Relaxed structures from a DFT study of an adlayer of cod on Ir(211)

They can include metastable forms and reference structures, such as a clean host or a free molecule. Learned potentials proposed many of the starting structures, and made any amorphous part.

A slab (C16H24Ir120), relaxed in rev-vdW-DF2 with the first 60 atoms held:
160
Lattice="13.643 0 0 -2.7286 13.3674 0 0 0 27.5" pbc="T T F"
Ir 6.822 0 6
Ir -0.273 1.337 6
Ir 6.276 2.674 6
Ir -0.819 4.01 6
Ir 5.73 5.347 6
Ir -1.364 6.684 6
Ir 5.184 8.02 6
Ir -1.91 9.357 6
Ir 4.639 10.694 6
Ir -2.456 12.031 6
Ir 2.183 0.446 6.788
Ir 8.732 1.782 6.788
Ir 1.637 3.119 6.788
Ir 8.186 4.456 6.788
Ir 1.091 5.792 6.788
Ir 7.64 7.129 6.788
Ir 0.546 8.466 6.788
Ir 7.094 9.803 6.788
Ir 0 11.139 6.788
Ir 6.549 12.476 6.788
Ir 11.187 0.891 7.575
Ir 4.093 2.228 7.575
Ir 10.642 3.565 7.575
Ir 3.547 4.901 7.575
Ir 10.096 6.238 7.575
Ir 3.002 7.575 7.575
Ir 9.55 8.912 7.575
Ir 2.456 10.248 7.575
Ir 9.004 11.585 7.575
Ir 1.91 12.922 7.575
Ir 0 0 8.363
Ir 6.549 1.337 8.363
Ir -0.546 2.674 8.363
Ir 6.003 4.01 8.363
Ir -1.091 5.347 8.363
Ir 5.457 6.684 8.363
Ir -1.637 8.02 8.363
Ir 4.912 9.357 8.363
Ir -2.183 10.694 8.363
Ir 4.366 12.031 8.363
Ir 9.004 0.446 9.151
Ir 1.91 1.782 9.151
Ir 8.459 3.119 9.151
Ir 1.364 4.456 9.151
Ir 7.913 5.792 9.151
Ir 0.819 7.129 9.151
Ir 7.367 8.466 9.151
Ir 0.273 9.803 9.151
Ir 6.822 11.139 9.151
Ir -0.273 12.476 9.151
Ir 4.366 0.891 9.938
Ir 10.914 2.228 9.938
Ir 3.82 3.565 9.938
Ir 10.369 4.901 9.938
Ir 3.274 6.238 9.938
Ir 9.823 7.575 9.938
Ir 2.729 8.912 9.938
Ir 9.277 10.248 9.938
Ir 2.183 11.585 9.938
Ir 8.732 12.922 9.938
Ir 13.347 1.328 10.709
Ir 6.251 2.666 10.717
Ir 12.797 4.005 10.718
Ir 5.702 5.343 10.723
Ir 12.246 6.682 10.712
Ir 5.157 8.017 10.719
Ir 11.703 9.354 10.72
Ir 4.612 10.688 10.714
Ir 11.157 12.021 10.72
Ir 4.066 13.362 10.714
Ir 2.148 0.444 11.46
Ir 8.706 1.777 11.451
Ir 1.62 3.12 11.458
Ir 8.166 4.449 11.454
Ir 1.061 5.782 11.463
Ir 7.614 7.12 11.457
Ir 0.51 8.454 11.454
Ir 7.062 9.797 11.454
Ir -0.039 11.131 11.452
Ir 6.514 12.472 11.452
Ir 11.185 0.905 12.285
Ir 4.093 2.257 12.291
Ir 10.664 3.545 12.316
Ir 3.562 4.911 12.331
Ir 10.112 6.23 12.282
Ir 3.011 7.549 12.29
Ir 9.553 8.917 12.267
Ir 2.459 10.235 12.25
Ir 9.001 11.621 12.303
Ir 1.906 12.934 12.252
Ir 0.001 0 13.133
Ir -0.527 2.657 13.071
Ir 6.01 4.012 13.098
Ir 12.546 5.356 13.108
Ir 5.468 6.687 13.122
Ir 11.995 8.018 13.139
Ir 4.909 9.346 13.137
Ir 11.449 10.692 13.144
Ir 4.338 12.013 13.133
Ir 6.548 1.339 13.153
Ir 8.944 0.404 13.733
Ir 1.891 1.77 13.789
Ir 8.421 3.118 13.762
Ir 1.344 4.434 13.775
Ir 7.903 5.792 13.794
Ir 0.784 7.138 13.773
Ir 7.34 8.461 13.78
Ir 0.237 9.801 13.773
Ir 6.777 11.12 13.776
Ir -0.304 12.466 13.777
Ir 4.274 0.818 14.486
Ir 9.714 7.578 14.512
Ir 2.614 8.944 14.484
Ir 9.165 10.215 14.505
Ir 2.071 11.562 14.493
Ir 3.803 3.538 14.595
Ir 10.226 4.86 14.577
Ir 3.183 6.245 14.596
Ir 8.634 12.854 14.554
Ir 10.863 2.218 14.658
H -0.754 3.905 15.39
H 6.291 5.322 15.882
C 12.128 3.4 16.004
H 8.881 1.07 16.144
H 5.79 2.888 16.185
C 10.991 0.902 16.442
C 9.762 1.668 16.434
H 0.126 2.122 16.399
C 5.039 3.67 16.369
H 8.037 13.132 16.378
C 11.155 4.433 16.464
H 1.145 4.538 16.469
C 2.405 6.244 16.629
C 3.745 6.743 16.635
H 1.632 7.023 16.624
H 3.802 7.843 16.635
H 11.641 5.4 16.696
C 3.752 3.174 16.753
C 5.716 4.96 16.758
H 3.715 2.079 16.855
H 8.399 3.181 16.909
C 12.878 2.466 16.955
C 1.851 4.965 17.209
C 12.099 1.232 17.418
C 9.333 2.794 17.353
C 4.942 6.14 17.35
H 12.779 0.372 17.513
H 6.49 4.685 17.504
H 5.684 6.948 17.459
C 10.264 3.99 17.616
C 2.774 3.849 17.699
H -0.4 3.047 17.824
H 9.643 4.835 17.955
H 2.108 3.059 18.083
H 1.219 5.262 18.07
H 9.043 2.347 18.325
H 11.645 1.393 18.413
H 4.62 5.894 18.378
H 10.939 3.754 18.463
H 3.343 4.204 18.576

A slab (C16H24Ir120), relaxed in rev-vdW-DF2 with the first 60 atoms held:
160
Lattice="13.643 0 0 -2.7286 13.3674 0 0 0 27.5" pbc="T T F"
Ir 6.822 0 6
Ir -0.273 1.337 6
Ir 6.276 2.674 6
Ir -0.819 4.01 6
Ir 5.73 5.347 6
Ir -1.364 6.684 6
Ir 5.184 8.02 6
Ir -1.91 9.357 6
Ir 4.639 10.694 6
Ir -2.456 12.031 6
Ir 2.183 0.446 6.788
Ir 8.732 1.782 6.788
Ir 1.637 3.119 6.788
Ir 8.186 4.456 6.788
Ir 1.091 5.792 6.788
Ir 7.64 7.129 6.788
Ir 0.546 8.466 6.788
Ir 7.094 9.803 6.788
Ir 0 11.139 6.788
Ir 6.549 12.476 6.788
Ir 11.187 0.891 7.575
Ir 4.093 2.228 7.575
Ir 10.642 3.565 7.575
Ir 3.547 4.901 7.575
Ir 10.096 6.238 7.575
Ir 3.002 7.575 7.575
Ir 9.55 8.912 7.575
Ir 2.456 10.248 7.575
Ir 9.004 11.585 7.575
Ir 1.91 12.922 7.575
Ir 0 0 8.363
Ir 6.549 1.337 8.363
Ir -0.546 2.674 8.363
Ir 6.003 4.01 8.363
Ir -1.091 5.347 8.363
Ir 5.457 6.684 8.363
Ir -1.637 8.02 8.363
Ir 4.912 9.357 8.363
Ir -2.183 10.694 8.363
Ir 4.366 12.031 8.363
Ir 9.004 0.446 9.151
Ir 1.91 1.782 9.151
Ir 8.459 3.119 9.151
Ir 1.364 4.456 9.151
Ir 7.913 5.792 9.151
Ir 0.819 7.129 9.151
Ir 7.367 8.466 9.151
Ir 0.273 9.803 9.151
Ir 6.822 11.139 9.151
Ir -0.273 12.476 9.151
Ir 4.366 0.891 9.938
Ir 10.914 2.228 9.938
Ir 3.82 3.565 9.938
Ir 10.369 4.901 9.938
Ir 3.274 6.238 9.938
Ir 9.823 7.575 9.938
Ir 2.729 8.912 9.938
Ir 9.277 10.248 9.938
Ir 2.183 11.585 9.938
Ir 8.732 12.922 9.938
Ir 13.341 1.327 10.716
Ir 6.251 2.667 10.713
Ir 12.801 4.006 10.718
Ir 5.704 5.339 10.718
Ir 12.252 6.681 10.725
Ir 5.157 8.015 10.721
Ir 11.706 9.352 10.717
Ir 4.61 10.691 10.72
Ir 11.157 12.025 10.72
Ir 4.067 13.359 10.714
Ir 8.7 1.777 11.449
Ir 2.145 0.437 11.451
Ir 1.601 3.118 11.46
Ir 8.155 4.451 11.469
Ir 1.07 5.792 11.461
Ir 7.62 7.108 11.485
Ir 0.518 8.455 11.468
Ir 7.072 9.794 11.454
Ir -0.033 11.126 11.454
Ir 6.517 12.468 11.451
Ir 11.18 0.924 12.286
Ir 4.09 2.239 12.253
Ir 10.642 3.587 12.285
Ir 3.547 4.929 12.291
Ir 10.111 6.228 12.293
Ir 3.009 7.581 12.336
Ir 9.565 8.906 12.266
Ir 2.468 10.222 12.294
Ir 9.01 11.585 12.264
Ir 1.915 12.907 12.251
Ir 13.634 -0.001 13.142
Ir 6.528 1.319 13.138
Ir 13.096 2.673 13.125
Ir 5.995 3.997 13.137
Ir 12.545 5.351 13.1
Ir 5.452 6.693 13.09
Ir 11.999 8.024 13.144
Ir 4.926 9.363 13.125
Ir 11.451 10.691 13.137
Ir 4.369 12.023 13.138
Ir 8.967 0.434 13.775
Ir 1.877 1.772 13.775
Ir 8.406 3.055 13.757
Ir 1.34 4.442 13.788
Ir 7.879 5.793 13.793
Ir 0.792 7.105 13.786
Ir 7.36 8.484 13.777
Ir 0.24 9.811 13.774
Ir 6.803 11.137 13.78
Ir -0.308 12.474 13.773
Ir 4.253 0.868 14.493
Ir 10.851 2.15 14.542
Ir 3.721 3.49 14.485
Ir 9.185 10.248 14.507
Ir 2.068 11.618 14.485
Ir 8.626 12.895 14.499
Ir 10.267 4.887 14.64
Ir 3.253 6.207 14.597
Ir 9.739 7.586 14.582
Ir 2.644 8.919 14.598
H 7.627 5.651 15.657
H 12.665 4.768 15.873
H 5.748 7.958 15.884
C 8.721 5.471 16.061
H 5.222 5.521 16.198
H 11.525 2.78 16.319
C 11.656 4.931 16.276
C 10.874 3.72 16.412
C 4.483 6.315 16.372
H 0.616 7.221 16.432
H 7.848 3.567 16.486
C 9.196 6.823 16.501
H 12.165 6.937 16.575
C 1.875 8.921 16.631
C 3.222 9.402 16.637
H 1.111 9.709 16.634
H 3.292 10.501 16.639
C 3.189 5.831 16.751
H 8.364 7.471 16.833
C 5.174 7.598 16.762
H 3.144 4.737 16.853
C 8.483 4.296 17.021
C 11.618 6.168 17.146
C 1.305 7.641 17.192
C 4.409 8.782 17.356
C 9.775 3.589 17.456
H 5.945 7.315 17.509
H 5.157 9.583 17.474
H 9.563 2.525 17.635
C 10.277 6.779 17.575
C 2.207 6.511 17.689
H 7.904 4.644 17.898
H 10.473 7.806 17.923
H 0.654 7.931 18.041
H 1.524 5.726 18.055
H 12.225 5.968 18.053
H 10.15 4.002 18.408
H 9.866 6.237 18.448
H 4.077 8.533 18.38
H 2.767 6.851 18.578

A slab (C24H36Ir120), relaxed in rev-vdW-DF2 with the first 60 atoms held:
180
Lattice="13.643 0 0 -2.7286 13.3674 0 0 0 27.5" pbc="T T F"
Ir 6.822 0 6
Ir -0.273 1.337 6
Ir 6.276 2.674 6
Ir -0.819 4.01 6
Ir 5.73 5.347 6
Ir -1.364 6.684 6
Ir 5.184 8.02 6
Ir -1.91 9.357 6
Ir 4.639 10.694 6
Ir -2.456 12.031 6
Ir 2.183 0.446 6.788
Ir 8.732 1.782 6.788
Ir 1.637 3.119 6.788
Ir 8.186 4.456 6.788
Ir 1.091 5.792 6.788
Ir 7.64 7.129 6.788
Ir 0.546 8.466 6.788
Ir 7.094 9.803 6.788
Ir 0 11.139 6.788
Ir 6.549 12.476 6.788
Ir 11.187 0.891 7.575
Ir 4.093 2.228 7.575
Ir 10.642 3.565 7.575
Ir 3.547 4.901 7.575
Ir 10.096 6.238 7.575
Ir 3.002 7.575 7.575
Ir 9.55 8.912 7.575
Ir 2.456 10.248 7.575
Ir 9.004 11.585 7.575
Ir 1.91 12.922 7.575
Ir 0 0 8.363
Ir 6.549 1.337 8.363
Ir -0.546 2.674 8.363
Ir 6.003 4.01 8.363
Ir -1.091 5.347 8.363
Ir 5.457 6.684 8.363
Ir -1.637 8.02 8.363
Ir 4.912 9.357 8.363
Ir -2.183 10.694 8.363
Ir 4.366 12.031 8.363
Ir 9.004 0.446 9.151
Ir 1.91 1.782 9.151
Ir 8.459 3.119 9.151
Ir 1.364 4.456 9.151
Ir 7.913 5.792 9.151
Ir 0.819 7.129 9.151
Ir 7.367 8.466 9.151
Ir 0.273 9.803 9.151
Ir 6.822 11.139 9.151
Ir -0.273 12.476 9.151
Ir 4.366 0.891 9.938
Ir 10.914 2.228 9.938
Ir 3.82 3.565 9.938
Ir 10.369 4.901 9.938
Ir 3.274 6.238 9.938
Ir 9.823 7.575 9.938
Ir 2.729 8.912 9.938
Ir 9.277 10.248 9.938
Ir 2.183 11.585 9.938
Ir 8.732 12.922 9.938
Ir 13.34 1.329 10.722
Ir 6.242 2.67 10.726
Ir 12.8 3.999 10.708
Ir 5.702 5.341 10.72
Ir 12.25 6.681 10.705
Ir 5.159 8.019 10.715
Ir 11.698 9.353 10.71
Ir 4.619 10.688 10.718
Ir 11.154 12.028 10.723
Ir 4.069 13.357 10.716
Ir 1.069 5.784 11.449
Ir 7.614 7.131 11.448
Ir 2.16 0.442 11.459
Ir 8.707 1.778 11.461
Ir 1.608 3.105 11.466
Ir 8.162 4.45 11.45
Ir 0.503 8.459 11.451
Ir 7.073 9.798 11.465
Ir -0.033 11.137 11.457
Ir 6.532 12.467 11.464
Ir 3.012 7.566 12.249
Ir 11.2 0.877 12.315
Ir 4.093 2.231 12.338
Ir 10.653 3.555 12.283
Ir 3.561 4.876 12.294
Ir 10.098 6.243 12.273
Ir 9.555 8.928 12.317
Ir 2.46 10.263 12.254
Ir 9.005 11.592 12.34
Ir 1.911 12.946 12.291
Ir 0 0 13.129
Ir 6.536 1.328 13.101
Ir 13.094 2.664 13.141
Ir 6.011 4.015 13.136
Ir -1.084 5.335 13.055
Ir 5.447 6.678 13.134
Ir 11.997 8.026 13.12
Ir 4.906 9.351 13.144
Ir -2.182 10.69 13.098
Ir 4.37 12.032 13.145
Ir 8.422 3.078 13.744
Ir 8.971 0.455 13.776
Ir 1.873 1.756 13.779
Ir 1.33 4.472 13.767
Ir 7.857 5.816 13.752
Ir 0.79 7.13 13.769
Ir 7.34 8.444 13.796
Ir 0.246 9.787 13.776
Ir 6.783 11.113 13.78
Ir -0.301 12.453 13.781
Ir 10.285 4.888 14.528
Ir 3.16 6.271 14.485
Ir 2.622 8.889 14.496
Ir 2.084 11.506 14.486
Ir 4.319 0.849 14.594
Ir 10.812 2.262 14.588
Ir 3.702 3.564 14.609
Ir 9.728 7.48 14.568
Ir 9.254 10.23 14.6
Ir 8.625 12.91 14.616
H -1.217 6.21 15.452
H 8.386 3.545 15.92
H 6.625 2.639 15.955
C 11.603 5.72 15.999
H -1.993 12.082 15.959
H 11.215 9.609 16.21
H 6.218 0.162 16.275
H 1.538 1.808 16.326
C 9.313 4.078 16.251
H -0.585 4.226 16.273
C 5.454 0.938 16.423
C 10.658 6.785 16.45
C 10.448 10.371 16.398
H 6.506 11.118 16.383
H 9.704 0.235 16.57
C 10.323 3.023 16.579
C 2.802 3.507 16.594
H 2.031 4.287 16.565
C 7.758 12.835 16.613
C 4.15 0.433 16.732
H 11.868 1.066 16.711
C 4.139 4.004 16.697
H 4.197 5.103 16.73
H 11.193 7.711 16.736
C 9.158 9.853 16.745
C 9.09 13.342 16.705
C 6.1 2.237 16.838
H 7.899 5.572 16.752
H 9.138 8.763 16.809
C 11.104 11.657 16.826
H 1.387 12.705 16.818
C 12.265 4.679 16.898
H 9.847 2.127 17.028
C 2.213 2.215 17.111
C 8.809 5.153 17.219
C 7.181 11.55 17.152
C 5.283 3.366 17.467
C 11.429 3.541 17.491
C 10.26 12.749 17.469
C 3.102 1.079 17.624
H 6.898 1.973 17.562
C 9.735 6.325 17.572
H -1.748 11.373 17.55
H 0.032 0.217 17.686
H 6.004 4.171 17.682
H -0.857 5.217 17.716
C 8.109 10.451 17.663
H 12.11 2.724 17.785
H 2.411 0.276 17.928
H 1.538 2.494 17.946
H 9.114 7.155 17.943
H 7.451 9.622 17.971
H 6.511 11.831 17.989
H 8.483 4.653 18.154
H 10.945 3.868 18.433
H 10.39 6.045 18.421
H 4.897 3.047 18.451
H 9.893 12.408 18.453
H 3.601 1.4 18.555
H 8.609 10.79 18.587

A slab (C24H36Ir120), relaxed in rev-vdW-DF2 with the first 60 atoms held:
180
Lattice="13.643 0 0 -2.7286 13.3674 0 0 0 27.5" pbc="T T F"
Ir 6.822 0 6
Ir -0.273 1.337 6
Ir 6.276 2.674 6
Ir -0.819 4.01 6
Ir 5.73 5.347 6
Ir -1.364 6.684 6
Ir 5.184 8.02 6
Ir -1.91 9.357 6
Ir 4.639 10.694 6
Ir -2.456 12.031 6
Ir 2.183 0.446 6.788
Ir 8.732 1.782 6.788
Ir 1.637 3.119 6.788
Ir 8.186 4.456 6.788
Ir 1.091 5.792 6.788
Ir 7.64 7.129 6.788
Ir 0.546 8.466 6.788
Ir 7.094 9.803 6.788
Ir 0 11.139 6.788
Ir 6.549 12.476 6.788
Ir 11.187 0.891 7.575
Ir 4.093 2.228 7.575
Ir 10.642 3.565 7.575
Ir 3.547 4.901 7.575
Ir 10.096 6.238 7.575
Ir 3.002 7.575 7.575
Ir 9.55 8.912 7.575
Ir 2.456 10.248 7.575
Ir 9.004 11.585 7.575
Ir 1.91 12.922 7.575
Ir 0 0 8.363
Ir 6.549 1.337 8.363
Ir -0.546 2.674 8.363
Ir 6.003 4.01 8.363
Ir -1.091 5.347 8.363
Ir 5.457 6.684 8.363
Ir -1.637 8.02 8.363
Ir 4.912 9.357 8.363
Ir -2.183 10.694 8.363
Ir 4.366 12.031 8.363
Ir 9.004 0.446 9.151
Ir 1.91 1.782 9.151
Ir 8.459 3.119 9.151
Ir 1.364 4.456 9.151
Ir 7.913 5.792 9.151
Ir 0.819 7.129 9.151
Ir 7.367 8.466 9.151
Ir 0.273 9.803 9.151
Ir 6.822 11.139 9.151
Ir -0.273 12.476 9.151
Ir 4.366 0.891 9.938
Ir 10.914 2.228 9.938
Ir 3.82 3.565 9.938
Ir 10.369 4.901 9.938
Ir 3.274 6.238 9.938
Ir 9.823 7.575 9.938
Ir 2.729 8.912 9.938
Ir 9.277 10.248 9.938
Ir 2.183 11.585 9.938
Ir 8.732 12.922 9.938
Ir 13.341 1.331 10.72
Ir 6.242 2.671 10.722
Ir 12.801 3.999 10.705
Ir 5.704 5.342 10.719
Ir 12.246 6.68 10.709
Ir 5.162 8.017 10.716
Ir 11.695 9.354 10.707
Ir 4.619 10.686 10.717
Ir 11.153 12.03 10.725
Ir 4.066 13.354 10.713
Ir 8.705 1.774 11.443
Ir 8.163 4.455 11.447
Ir 0.501 8.458 11.449
Ir 2.158 0.443 11.459
Ir 1.613 3.107 11.461
Ir 1.067 5.785 11.45
Ir 7.621 7.129 11.457
Ir 7.073 9.796 11.465
Ir -0.035 11.138 11.457
Ir 6.527 12.465 11.459
Ir 3.018 7.565 12.249
Ir 11.187 0.894 12.322
Ir 4.092 2.232 12.335
Ir 10.64 3.57 12.274
Ir 3.563 4.878 12.293
Ir 10.113 6.225 12.313
Ir 9.552 8.933 12.327
Ir 2.456 10.259 12.25
Ir 9.004 11.606 12.337
Ir 1.908 12.946 12.288
Ir 0.001 0.006 13.128
Ir 6.531 1.324 13.095
Ir -0.535 2.676 13.135
Ir 6.011 4.014 13.137
Ir -1.077 5.334 13.052
Ir 5.46 6.674 13.133
Ir 11.999 8.034 13.102
Ir 4.908 9.347 13.145
Ir -2.183 10.694 13.101
Ir 4.359 12.022 13.141
Ir 8.398 3.081 13.721
Ir 8.944 0.443 13.759
Ir 1.875 1.764 13.782
Ir 1.337 4.468 13.768
Ir 7.872 5.794 13.765
Ir 0.8 7.134 13.767
Ir 7.343 8.449 13.801
Ir 0.244 9.789 13.775
Ir 6.779 11.115 13.777
Ir -0.301 12.458 13.782
Ir 10.803 2.218 14.507
Ir 3.165 6.272 14.484
Ir 2.623 8.891 14.495
Ir 2.083 11.506 14.484
Ir 4.323 0.851 14.593
Ir 3.724 3.568 14.605
Ir 9.714 7.502 14.571
Ir 9.245 10.257 14.601
Ir 8.61 12.932 14.609
Ir 10.313 4.885 14.666
H -1.198 6.482 15.336
H 6.731 2.551 15.914
H -2.014 12.192 15.937
C 11.675 5.996 15.955
H 8.31 3.879 16.186
H 11.202 9.728 16.215
H 6.223 0.109 16.25
H -0.416 4.6 16.286
C 5.486 0.909 16.404
H 1.59 1.879 16.381
H 10.124 2.501 16.388
C 10.743 7.057 16.433
C 10.431 10.484 16.397
H 6.479 11.235 16.421
C 10.408 3.602 16.478
C 9.219 4.424 16.474
H 9.689 0.344 16.558
C 2.896 3.551 16.614
H 2.149 4.355 16.61
H 11.287 7.996 16.644
C 7.743 12.942 16.609
C 11.808 0.08 16.677
C 4.17 0.449 16.735
H 11.869 1.174 16.655
C 4.252 4.009 16.666
H 4.339 5.106 16.686
C 6.179 2.188 16.803
H 9.128 8.879 16.829
C 9.145 9.965 16.755
C 11.09 11.773 16.81
H 1.372 12.722 16.821
C 12.409 5.037 16.888
H 7.972 6.027 17.01
C 2.287 2.276 17.152
C 7.169 11.668 17.175
C 5.406 3.359 17.412
C 11.549 3.893 17.43
C 8.883 5.553 17.418
H 6.963 1.903 17.536
H -1.758 11.494 17.531
C 10.249 12.869 17.451
H 12.168 2.993 17.57
H 6.154 4.152 17.581
H 0.021 0.339 17.658
C 3.166 1.129 17.652
H -0.758 5.61 17.708
C 9.928 6.646 17.657
C 8.101 10.569 17.676
H 2.468 0.345 17.99
H 1.636 2.575 17.999
H 7.444 9.741 17.991
H 6.517 11.96 18.023
H 9.417 7.513 18.101
H 5.044 3.081 18.417
H 11.126 4.136 18.421
H 8.591 5.111 18.392
H 10.654 6.316 18.425
H 9.885 12.534 18.437
H 3.702 1.452 18.562
H 8.608 10.907 18.597

A slab (C24H36Ir120), relaxed in rev-vdW-DF2 with the first 60 atoms held:
180
Lattice="13.643 0 0 -2.7286 13.3674 0 0 0 27.5" pbc="T T F"
Ir 6.822 0 6
Ir -0.273 1.337 6
Ir 6.276 2.674 6
Ir -0.819 4.01 6
Ir 5.73 5.347 6
Ir -1.364 6.684 6
Ir 5.184 8.02 6
Ir -1.91 9.357 6
Ir 4.639 10.694 6
Ir -2.456 12.031 6
Ir 2.183 0.446 6.788
Ir 8.732 1.782 6.788
Ir 1.637 3.119 6.788
Ir 8.186 4.456 6.788
Ir 1.091 5.792 6.788
Ir 7.64 7.129 6.788
Ir 0.546 8.466 6.788
Ir 7.094 9.803 6.788
Ir 0 11.139 6.788
Ir 6.549 12.476 6.788
Ir 11.187 0.891 7.575
Ir 4.093 2.228 7.575
Ir 10.642 3.565 7.575
Ir 3.547 4.901 7.575
Ir 10.096 6.238 7.575
Ir 3.002 7.575 7.575
Ir 9.55 8.912 7.575
Ir 2.456 10.248 7.575
Ir 9.004 11.585 7.575
Ir 1.91 12.922 7.575
Ir 0 0 8.363
Ir 6.549 1.337 8.363
Ir -0.546 2.674 8.363
Ir 6.003 4.01 8.363
Ir -1.091 5.347 8.363
Ir 5.457 6.684 8.363
Ir -1.637 8.02 8.363
Ir 4.912 9.357 8.363
Ir -2.183 10.694 8.363
Ir 4.366 12.031 8.363
Ir 9.004 0.446 9.151
Ir 1.91 1.782 9.151
Ir 8.459 3.119 9.151
Ir 1.364 4.456 9.151
Ir 7.913 5.792 9.151
Ir 0.819 7.129 9.151
Ir 7.367 8.466 9.151
Ir 0.273 9.803 9.151
Ir 6.822 11.139 9.151
Ir -0.273 12.476 9.151
Ir 4.366 0.891 9.938
Ir 10.914 2.228 9.938
Ir 3.82 3.565 9.938
Ir 10.369 4.901 9.938
Ir 3.274 6.238 9.938
Ir 9.823 7.575 9.938
Ir 2.729 8.912 9.938
Ir 9.277 10.248 9.938
Ir 2.183 11.585 9.938
Ir 8.732 12.922 9.938
Ir 13.34 1.328 10.712
Ir 6.25 2.667 10.71
Ir 12.8 4.008 10.713
Ir 5.704 5.338 10.716
Ir 12.252 6.68 10.721
Ir 5.159 8.018 10.72
Ir 11.701 9.35 10.719
Ir 4.613 10.691 10.722
Ir 11.152 12.026 10.724
Ir 4.067 13.358 10.711
Ir 2.15 0.438 11.45
Ir 8.704 1.773 11.444
Ir 1.602 3.118 11.458
Ir 8.154 4.452 11.459
Ir 1.071 5.792 11.461
Ir 7.623 7.116 11.49
Ir 0.517 8.455 11.466
Ir 7.082 9.799 11.461
Ir -0.032 11.127 11.453
Ir 6.529 12.464 11.457
Ir 4.088 2.239 12.25
Ir 11.188 0.891 12.302
Ir 10.642 3.584 12.27
Ir 3.545 4.933 12.29
Ir 10.11 6.233 12.29
Ir 3.01 7.584 12.337
Ir 9.556 8.933 12.313
Ir 2.465 10.223 12.292
Ir 9.008 11.595 12.341
Ir 1.918 12.906 12.25
Ir 0.01 0.006 13.12
Ir 6.522 1.319 13.128
Ir -0.54 2.672 13.121
Ir 5.988 3.996 13.136
Ir 12.549 5.353 13.094
Ir 5.451 6.691 13.086
Ir 12.002 8.026 13.145
Ir 4.924 9.363 13.128
Ir -2.183 10.693 13.104
Ir 4.367 12.022 13.14
Ir 8.395 3.055 13.741
Ir 8.953 0.442 13.764
Ir 1.881 1.776 13.777
Ir 1.341 4.442 13.788
Ir 7.869 5.777 13.782
Ir 0.79 7.108 13.785
Ir 7.342 8.481 13.785
Ir 0.243 9.809 13.774
Ir 6.788 11.132 13.787
Ir -0.297 12.476 13.773
Ir 4.258 0.872 14.494
Ir 10.82 2.218 14.48
Ir 3.727 3.493 14.484
Ir 2.073 11.618 14.488
Ir 10.268 4.878 14.647
Ir 3.252 6.209 14.599
Ir 9.721 7.532 14.557
Ir 2.646 8.92 14.602
Ir 9.241 10.25 14.617
Ir 8.665 12.947 14.595
H 7.606 5.543 15.635
H -0.977 4.889 15.883
H 5.745 7.954 15.896
H -1.828 11.859 15.88
C 8.704 5.401 16.046
H 5.208 5.514 16.21
H 11.587 2.896 16.339
C 11.653 5.024 16.287
H 11.082 9.464 16.304
C 4.472 6.312 16.377
H 0.6 7.238 16.43
C 10.425 10.336 16.431
H 12.289 1.157 16.521
H 7.911 3.466 16.501
C 10.92 3.79 16.457
C 9.132 6.767 16.477
H 6.548 11.535 16.55
C 12.099 0.082 16.595
H 10.028 0.619 16.627
H 12.073 7.057 16.582
C 1.872 8.929 16.629
C 3.223 9.402 16.639
H 1.114 9.723 16.632
H 3.3 10.501 16.643
C 7.975 13.12 16.638
C 3.172 5.835 16.749
H 8.248 7.351 16.798
C 5.168 7.592 16.771
C 9.077 10.031 16.797
C 11.227 11.562 16.771
H 3.122 4.742 16.851
H 8.894 8.967 16.884
C 8.498 4.24 17.027
C 11.567 6.258 17.152
C 1.293 7.652 17.19
C 7.298 11.929 17.264
C 10.53 12.796 17.333
H 0.4 0.199 17.414
C 4.401 8.774 17.367
C 9.823 3.624 17.495
H 5.935 7.304 17.522
H 5.149 9.573 17.497
H -1.654 11.248 17.513
C 10.191 6.778 17.577
H 9.673 2.554 17.708
C 2.189 6.517 17.685
C 8.171 10.782 17.758
H 7.886 4.582 17.886
H 10.321 7.809 17.946
H 1.5 5.733 18.045
H 0.646 7.946 18.041
H 12.184 6.087 18.058
H 6.713 12.301 18.129
H 7.482 10.033 18.183
H 10.162 4.082 18.44
H 9.803 6.204 18.44
H 4.062 8.519 18.387
H 10.2 12.6 18.368
H 2.745 6.85 18.58
H 8.782 11.13 18.608
